Relaxed crystal structures

Y2AlO4Cl (Pbcm), relaxed in r2SCAN+rVV10:
{"group": "Pbcm", "cell": {"a": 6.036, "b": 6.78, "c": 10.827}, "sites": [["Y", "4c", 0.6143, 0.25, 0], ["Y", "4d", 0.1304, 0.0244, 0.25], ["Al", "4c", 0.1142, 0.25, 0], ["O", "8e", 0.2995, 0.0668, 0.0471], ["O", "8e", 0.9334, 0.2504, 0.1276], ["Cl", "4d", 0.4242, 0.3699, 0.25]]}

K2AlICl4 (Pbcm), relaxed in r2SCAN+rVV10:
{"group": "Pbcm", "cell": {"a": 7.925, "b": 9.572, "c": 13.663}, "sites": [["K", "4c", 0.6007, 0.25, 0], ["K", "4d", 0.1895, 0.0343, 0.25], ["Al", "4c", 0.1083, 0.25, 0], ["Cl", "8e", 0.2637, 0.0669, 0.0134], ["Cl", "8e", 0.949, 0.2565, 0.1265], ["I", "4d", 0.4768, 0.3044, 0.25]]}

K2AlBrCl4 (Pbcm), relaxed in r2SCAN+rVV10:
{"group": "Pbcm", "cell": {"a": 7.912, "b": 9.492, "c": 13.415}, "sites": [["K", "4c", 0.6066, 0.25, 0], ["K", "4d", 0.2279, 0.0333, 0.25], ["Al", "4c", 0.1132, 0.25, 0], ["Cl", "8e", 0.2725, 0.0666, 0.0092], ["Cl", "8e", 0.9555, 0.2535, 0.1286], ["Br", "4d", 0.5075, 0.2774, 0.25]]}

Y2AlO4I (Pbcm), relaxed in r2SCAN+rVV10:
{"group": "Pbcm", "cell": {"a": 6.189, "b": 6.866, "c": 11.104}, "sites": [["Y", "4c", 0.6183, 0.25, 0], ["Y", "4d", 0.1084, 0.0223, 0.25], ["Al", "4c", 0.1154, 0.25, 0], ["O", "8e", 0.2953, 0.0663, 0.0446], ["O", "8e", 0.9353, 0.2533, 0.1252], ["I", "4d", 0.3971, 0.4063, 0.25]]}

Ba2AlHF6 (Pnma), relaxed in r2SCAN+rVV10:
{"group": "Pnma", "cell": {"a": 8.305, "b": 7.602, "c": 10.479}, "sites": [["Ba", "4c", 0.5812, 0.25, 0.7607], ["Ba", "4c", 0.7802, 0.25, 0.1197], ["Al", "4c", 0.3044, 0.25, 0.0511], ["F", "8d", 0.2549, 0.0882, 0.9275], ["F", "8d", 0.3641, 0.081, 0.1667], ["F", "4c", 0.51, 0.25, 0.9963], ["F", "4c", 0.1062, 0.25, 0.1178], ["H", "4c", 0.8455, 0.25, 0.8848]]}

Sr2AlHF6 (Pnma), relaxed in r2SCAN+rVV10:
{"group": "Pnma", "cell": {"a": 7.938, "b": 7.276, "c": 9.939}, "sites": [["Sr", "4c", 0.5995, 0.25, 0.7595], ["Sr", "4c", 0.7913, 0.25, 0.1145], ["Al", "4c", 0.3078, 0.25, 0.0543], ["F", "8d", 0.2517, 0.0807, 0.9264], ["F", "8d", 0.3694, 0.0757, 0.1766], ["F", "4c", 0.5216, 0.25, 0.9936], ["F", "4c", 0.102, 0.25, 0.1266], ["H", "4c", 0.8607, 0.25, 0.8787]]}

Cs2TlAlF6 (Fm-3m), relaxed in r2SCAN+rVV10:
{"group": "Fm-3m", "cell": {"a": 8.97}, "sites": [["Cs", "8c", 0.25, 0.25, 0.25], ["Tl", "4b", 0.5, 0.5, 0.5], ["Al", "4a", 0, 0, 0], ["F", "24e", 0.2026, 0, 0]]}

RbNaInAlF6 (F-43m), relaxed in r2SCAN+rVV10:
{"group": "F-43m", "cell": {"a": 8.229}, "sites": [["Rb", "4c", 0.25, 0.25, 0.25], ["In", "4d", 0.75, 0.75, 0.75], ["Na", "4b", 0.5, 0.5, 0.5], ["Al", "4a", 0, 0, 0], ["F", "24f", 0.2213, 0, 0]]}

KNaInAlF6 (F-43m), relaxed in r2SCAN+rVV10:
{"group": "F-43m", "cell": {"a": 8.144}, "sites": [["K", "4c", 0.25, 0.25, 0.25], ["In", "4d", 0.75, 0.75, 0.75], ["Na", "4b", 0.5, 0.5, 0.5], ["Al", "4a", 0, 0, 0], ["F", "24f", 0.223, 0, 0]]}

KNaTlAlF6 (F-43m), relaxed in r2SCAN:
{"group": "F-43m", "cell": {"a": 8.206}, "sites": [["K", "4c", 0.25, 0.25, 0.25], ["Tl", "4d", 0.75, 0.75, 0.75], ["Na", "4b", 0.5, 0.5, 0.5], ["Al", "4a", 0, 0, 0], ["F", "24f", 0.2218, 0, 0]]}

KNaGaAlF6 (R3m), relaxed in r2SCAN:
{"group": "R3m", "cell": {"a": 5.835, "c": 13.672}, "sites": [["K", "3a", 0, 0, 0.25], ["Ga", "3a", 0, 0, 0.771], ["Na", "3a", 0, 0, 0.4974], ["Al", "3a", 0, 0, -0.003], ["F", "9b", 0.1474, 0.8526, 0.0705], ["F", "9b", 0.8575, 0.1425, 0.9137]]}

K4Na4Tl3InAl4F24 (P-43m), relaxed in r2SCAN+rVV10:
{"group": "P-43m", "cell": {"a": 8.149}, "sites": [["In", "1a", 0, 0, 0], ["Tl", "3c", 0, 0.5, 0.5], ["K", "1b", 0.5, 0.5, 0.5], ["K", "3d", 0.5, 0, 0], ["Al", "4e", 0.2498, 0.2498, 0.2498], ["Na", "4e", 0.75, 0.75, 0.75], ["F", "12i", 0.2498, 0.2498, 0.0269], ["F", "12i", 0.2499, 0.2499, 0.4728]]}

K4Na4Tl3InAl4F24 (P-42m), relaxed in r2SCAN+rVV10:
{"group": "P-42m", "cell": {"a": 8.142, "c": 8.149}, "sites": [["In", "1c", 0, 0, 0.5], ["K", "1a", 0, 0, 0], ["K", "1b", 0.5, 0.5, 0.5], ["K", "2e", 0.5, 0, 0], ["Tl", "1d", 0.5, 0.5, 0], ["Tl", "2f", 0.5, 0, 0.5], ["Al", "4n", 0.2497, 0.2497, 0.2452], ["Na", "4n", 0.75, 0.75, 0.7484], ["F", "4n", 0.248, 0.248, 0.0232], ["F", "4n", 0.252, 0.252, 0.4691], ["F", "8o", 0.0267, 0.2495, 0.2432], ["F", "8o", 0.4728, 0.2493, 0.2469]]}
